Relaxed structures from a DFT study of these cases:
- Au (Fm-3m)
- pseudomorphic Au on Ag(110)

They can include metastable forms and reference structures, such as a clean host or a free molecule. Learned potentials proposed many of the starting structures, and made any amorphous part.

Whole layers (Ag11Au), relaxed in r2SCAN+rVV10 with the first 3 atoms held:
12
Lattice="2.8829 0 0 0 4.077 0 0 0 36.4" pbc="T T F"
Ag 0 0 2
Ag 1.441 2.038 3.441
Ag 0 0 4.883
Ag 1.441 2.038 6.326
Ag 0 0 7.774
Ag 1.441 2.038 9.214
Ag 0 0 10.667
Ag 1.441 2.038 12.101
Ag 0 0 13.563
Ag 1.441 2.038 14.967
Ag 0 0 16.487
Au 1.441 2.038 17.796

Whole layers (Ag11Au), relaxed in PBEsol with the first 3 atoms held:
12
Lattice="2.8668 0 0 0 4.0542 0 0 0 36.1965" pbc="T T F"
Ag 0 0 1.989
Ag 1.433 2.027 3.422
Ag 0 0 4.856
Ag 1.433 2.027 6.288
Ag 0 0 7.727
Ag 1.433 2.027 9.156
Ag 0 0 10.6
Ag 1.433 2.027 12.026
Ag 0 0 13.477
Ag 1.433 2.027 14.873
Ag 0 0 16.384
Au 1.433 2.027 17.677

Whole layers (Ag11Au), relaxed in rev-vdW-DF2 with the first 3 atoms held:
12
Lattice="2.9051 0 0 0 4.1085 0 0 0 36.6814" pbc="T T F"
Ag 0 0 2.015
Ag 1.453 2.054 3.468
Ag 0 0 4.921
Ag 1.453 2.054 6.374
Ag 0 0 7.833
Ag 1.453 2.054 9.283
Ag 0 0 10.747
Ag 1.453 2.054 12.192
Ag 0 0 13.665
Ag 1.453 2.054 15.08
Ag 0 0 16.607
Au 1.453 2.054 17.931

Whole layers (Ag11Au), relaxed in RPBE with the first 3 atoms held:
12
Lattice="2.9775 0 0 0 4.2109 0 0 0 37.5954" pbc="T T F"
Ag 0 0 2.066
Ag 1.489 2.105 3.554
Ag 0 0 5.043
Ag 1.489 2.105 6.533
Ag 0 0 8.028
Ag 1.489 2.105 9.516
Ag 0 0 11.015
Ag 1.489 2.105 12.499
Ag 0 0 14.008
Ag 1.489 2.105 15.454
Ag 0 0 17.035
Au 1.489 2.105 18.348

Whole layers (Ag11Au2), relaxed in PBEsol with the first 3 atoms held:
13
Lattice="2.8668 0 0 0 4.0542 0 0 0 36.1965" pbc="T T F"
Ag 0 0 1.989
Ag 1.433 2.027 3.422
Ag 0 0 4.856
Ag 1.434 2.027 6.288
Ag 0.002 0 7.718
Ag 1.436 2.027 9.151
Ag 0.003 0 10.581
Ag 1.437 2.027 12.014
Ag 0.004 0 13.443
Ag 1.438 2.027 14.879
Ag 0.005 0 16.286
Au 1.438 2.027 17.787
Au 0.005 0 19.092

Whole layers (Ag11Au2), relaxed in rev-vdW-DF2 with the first 3 atoms held:
13
Lattice="2.9051 0 0 0 4.1085 0 0 0 36.6814" pbc="T T F"
Ag 0 0 2.015
Ag 1.453 2.054 3.468
Ag 0 0 4.921
Ag 1.454 2.054 6.374
Ag 0.002 0 7.823
Ag 1.456 2.054 9.275
Ag 0.004 0 10.725
Ag 1.457 2.054 12.177
Ag 0.005 0 13.627
Ag 1.459 2.054 15.078
Ag 0.007 0 16.507
Au 1.46 2.054 18.021
Au 0.007 0 19.357

Whole layers (Ag11Au2), relaxed in RPBE with the first 3 atoms held:
13
Lattice="2.9775 0 0 0 4.2109 0 0 0 37.5954" pbc="T T F"
Ag 0 0 2.066
Ag 1.489 2.105 3.554
Ag 0 0 5.043
Ag 1.488 2.105 6.532
Ag 2.977 0 8.017
Ag 1.488 2.105 9.505
Ag 2.976 0 10.993
Ag 1.487 2.105 12.478
Ag 2.976 0 13.968
Ag 1.487 2.105 15.455
Ag 2.975 0 16.91
Au 1.486 2.105 18.472
Au 2.974 0 19.775

Whole layers (Ag11Au2), relaxed in r2SCAN+rVV10 with the first 3 atoms held:
13
Lattice="2.8829 0 0 0 4.077 0 0 0 36.4" pbc="T T F"
Ag 0 0 2
Ag 1.441 2.038 3.441
Ag 0 0 4.883
Ag 1.441 2.038 6.326
Ag 0 0 7.762
Ag 1.441 2.038 9.206
Ag 0 0 10.642
Ag 1.441 2.038 12.086
Ag 0 0 13.526
Ag 1.441 2.038 14.948
Ag 0 0 16.439
Au 1.441 2.038 17.765
Au 1.441 0 19.518

Whole layers (Ag11Au2), relaxed in r2SCAN+rVV10 with the first 3 atoms held:
13
Lattice="2.8829 0 0 0 4.077 0 0 0 36.4" pbc="T T F"
Ag 0 0 2
Ag 1.441 2.038 3.441
Ag 0 0 4.883
Ag 1.441 2.038 6.326
Ag 0 0 7.769
Ag 1.441 2.038 9.209
Ag 0 0 10.652
Ag 1.441 2.038 12.095
Ag 0 0 13.527
Ag 1.441 2.038 15.008
Ag 0 0 16.345
Au 0 2.038 18.125
Au 1.441 0 19.251

Whole layers (Ag11Au2), relaxed in r2SCAN+rVV10 with the first 3 atoms held:
13
Lattice="2.8829 0 0 0 4.077 0 0 0 36.4" pbc="T T F"
Ag 0 0 2
Ag 1.441 2.038 3.441
Ag 0 0 4.883
Ag 1.441 2.038 6.327
Ag 0 0 7.771
Ag 1.441 2.038 9.213
Ag 0 0 10.656
Ag 1.441 2.038 12.106
Ag 0 0 13.529
Ag 1.441 2.038 15.033
Ag 0 0 16.343
Au 0 2.038 18.049
Au 0 0 19.774

Whole layers (Ag11Au2), relaxed in r2SCAN+rVV10 with the first 3 atoms held:
13
Lattice="2.8829 0 0 0 4.077 0 0 0 36.4" pbc="T T F"
Ag 0 0 2
Ag 1.441 2.038 3.441
Ag 0 0 4.883
Ag 1.442 2.038 6.326
Ag 0.001 4.076 7.764
Ag 1.443 2.037 9.205
Ag 0.001 4.075 10.644
Ag 1.442 2.037 12.086
Ag 0.001 4.075 13.524
Ag 1.442 2.036 14.966
Ag 2.881 4.074 16.382
Au 1.437 2.035 17.887
Au 2.879 4.073 19.208

Whole layers (Ag11Au3), relaxed in PBEsol with the first 3 atoms held:
14
Lattice="2.8668 0 0 0 4.0542 0 0 0 36.1965" pbc="T T F"
Ag 0 0 1.989
Ag 1.433 2.027 3.422
Ag 0 0 4.856
Ag 1.432 2.027 6.289
Ag 2.865 0 7.73
Ag 1.43 2.027 9.16
Ag 2.863 0 10.601
Ag 1.429 2.027 12.031
Ag 2.861 0 13.473
Ag 1.427 2.027 14.893
Ag 2.86 0 16.352
Au 1.427 2.027 17.746
Au 2.858 0 19.306
Au 1.425 2.027 20.597

Whole layers (Ag11Au3), relaxed in rev-vdW-DF2 with the first 3 atoms held:
14
Lattice="2.9051 0 0 0 4.1085 0 0 0 36.6814" pbc="T T F"
Ag 0 0 2.016
Ag 1.453 2.054 3.468
Ag 0 0 4.921
Ag 1.453 2.054 6.374
Ag 0 0 7.835
Ag 1.453 2.054 9.284
Ag 0 0 10.744
Ag 1.453 2.054 12.195
Ag 0 0 13.656
Ag 1.453 2.054 15.095
Ag 0.001 0 16.572
Au 1.454 2.054 17.981
Au 0.003 0 19.561
Au 1.456 2.054 20.877

Whole layers (Ag11Au3), relaxed in RPBE with the first 3 atoms held:
14
Lattice="2.9775 0 0 0 4.2109 0 0 0 37.5954" pbc="T T F"
Ag 0 0 2.066
Ag 1.489 2.105 3.554
Ag 0 0 5.043
Ag 1.489 2.105 6.533
Ag 0.001 0 8.03
Ag 1.491 2.105 9.518
Ag 0.003 0 11.012
Ag 1.492 2.105 12.502
Ag 0.004 0 13.997
Ag 1.493 2.105 15.473
Ag 0.005 0 16.99
Au 1.494 2.105 18.402
Au 0.003 0 20.031
Au 1.492 2.105 21.302

Whole layers (Ag11Au3), relaxed in r2SCAN+rVV10 with the first 3 atoms held:
14
Lattice="2.8829 0 0 0 4.077 0 0 0 36.4" pbc="T T F"
Ag 0 0 2
Ag 1.441 2.038 3.441
Ag 0 0 4.883
Ag 1.441 2.038 6.327
Ag 0 0 7.777
Ag 1.441 2.038 9.213
Ag 0 0 10.665
Ag 1.441 2.038 12.102
Ag 0 0 13.558
Ag 1.441 2.038 14.97
Ag 0 0 16.483
Au 1.441 2.038 17.804
Au 1.441 0 19.554
Au 1.441 2.038 21.268

Whole layers (Ag11Au3), relaxed in r2SCAN+rVV10 with the first 3 atoms held:
14
Lattice="2.8829 0 0 0 4.077 0 0 0 36.4" pbc="T T F"
Ag 0 0 2
Ag 1.441 2.038 3.441
Ag 0 0 4.883
Ag 1.441 2.038 6.327
Ag 2.882 0 7.777
Ag 1.44 2.038 9.216
Ag 2.881 0 10.665
Ag 1.438 2.038 12.104
Ag 2.879 0 13.555
Ag 1.437 2.038 14.982
Ag 2.878 0 16.449
Au 1.436 2.038 17.846
Au 2.877 0 19.422
Au 1.435 2.038 20.72

Whole layers (Ag11Au3), relaxed in r2SCAN+rVV10 with the first 3 atoms held:
14
Lattice="2.8829 0 0 0 4.077 0 0 0 36.4" pbc="T T F"
Ag 0 0 2
Ag 1.441 2.038 3.441
Ag 0 0 4.883
Ag 1.441 2.038 6.326
Ag 0 0 7.78
Ag 1.441 2.038 9.213
Ag 0 0 10.671
Ag 1.441 2.038 12.105
Ag 0 0 13.552
Ag 1.441 2.038 15.023
Ag 0 0 16.374
Au 0 2.038 18.137
Au 1.441 0 19.397
Au 1.441 2.038 21.162

Whole layers (Ag11Au3), relaxed in r2SCAN+rVV10 with the first 3 atoms held:
14
Lattice="2.8829 0 0 0 4.077 0 0 0 36.4" pbc="T T F"
Ag 0 0 2
Ag 1.441 2.038 3.441
Ag 0 0 4.883
Ag 1.441 2.038 6.325
Ag 0 0 7.776
Ag 1.441 2.038 9.21
Ag 0 0 10.661
Ag 1.441 2.038 12.1
Ag 0 0 13.534
Ag 1.441 2.038 15.022
Ag 0 0 16.348
Au 0 2.038 18.07
Au 0 0 19.876
Au 1.441 2.038 21.02

Whole layers (Ag11Au3), relaxed in r2SCAN+rVV10 with the first 3 atoms held:
14
Lattice="2.8829 0 0 0 4.077 0 0 0 36.4" pbc="T T F"
Ag 0 0 2
Ag 1.441 2.038 3.441
Ag 0 0 4.883
Ag 1.441 2.038 6.326
Ag 0 0 7.777
Ag 1.441 2.038 9.21
Ag 0 0 10.663
Ag 1.441 2.038 12.102
Ag 0 0 13.538
Ag 1.441 2.038 15.022
Ag 0 0 16.354
Au 0 2.038 18.066
Au 0 0 19.788
Au 0 2.038 21.503

Whole layers (Ag11Au), relaxed in r2SCAN+rVV10 with the first 3 atoms held:
12
Lattice="2.8829 0 0 0 4.077 0 0 0 36.4" pbc="T T F"
Ag 0 0 2
Ag 1.441 2.038 3.441
Ag 0 0 4.883
Ag 1.441 2.038 6.327
Ag 0 0 7.775
Ag 1.441 2.038 9.214
Ag 0 0 10.665
Ag 1.441 2.038 12.102
Ag 0 0 13.552
Ag 1.441 2.038 14.975
Au 0 0 16.493
Ag 1.441 2.038 17.808

Whole layers (Ag11Au), relaxed in PBEsol with the first 3 atoms held:
12
Lattice="2.8668 0 0 0 4.0542 0 0 0 36.1965" pbc="T T F"
Ag 0 0 1.989
Ag 1.433 2.027 3.422
Ag 0 0 4.856
Ag 1.433 2.027 6.289
Ag 0 0 7.728
Ag 1.433 2.027 9.158
Ag 0 0 10.6
Ag 1.433 2.027 12.027
Ag 0 0 13.47
Ag 1.433 2.027 14.883
Au 0 0 16.389
Ag 1.433 2.027 17.691

Whole layers (Ag11Au), relaxed in rev-vdW-DF2 with the first 3 atoms held:
12
Lattice="2.9051 0 0 0 4.1085 0 0 0 36.6814" pbc="T T F"
Ag 0 0 2.015
Ag 1.453 2.054 3.468
Ag 0 0 4.921
Ag 1.453 2.054 6.374
Ag 0 0 7.833
Ag 1.453 2.054 9.282
Ag 0 0 10.744
Ag 1.453 2.054 12.191
Ag 0 0 13.652
Ag 1.453 2.054 15.086
Au 0 0 16.61
Ag 1.453 2.054 17.943

Whole layers (Ag11Au), relaxed in RPBE with the first 3 atoms held:
12
Lattice="2.9775 0 0 0 4.2109 0 0 0 37.5954" pbc="T T F"
Ag 0 0 2.066
Ag 1.489 2.105 3.554
Ag 0 0 5.043
Ag 1.489 2.105 6.534
Ag 0 0 8.027
Ag 1.489 2.105 9.515
Ag 0 0 11.012
Ag 1.489 2.105 12.499
Ag 0 0 13.993
Ag 1.489 2.105 15.462
Au 0 0 17.024
Ag 1.489 2.105 18.356
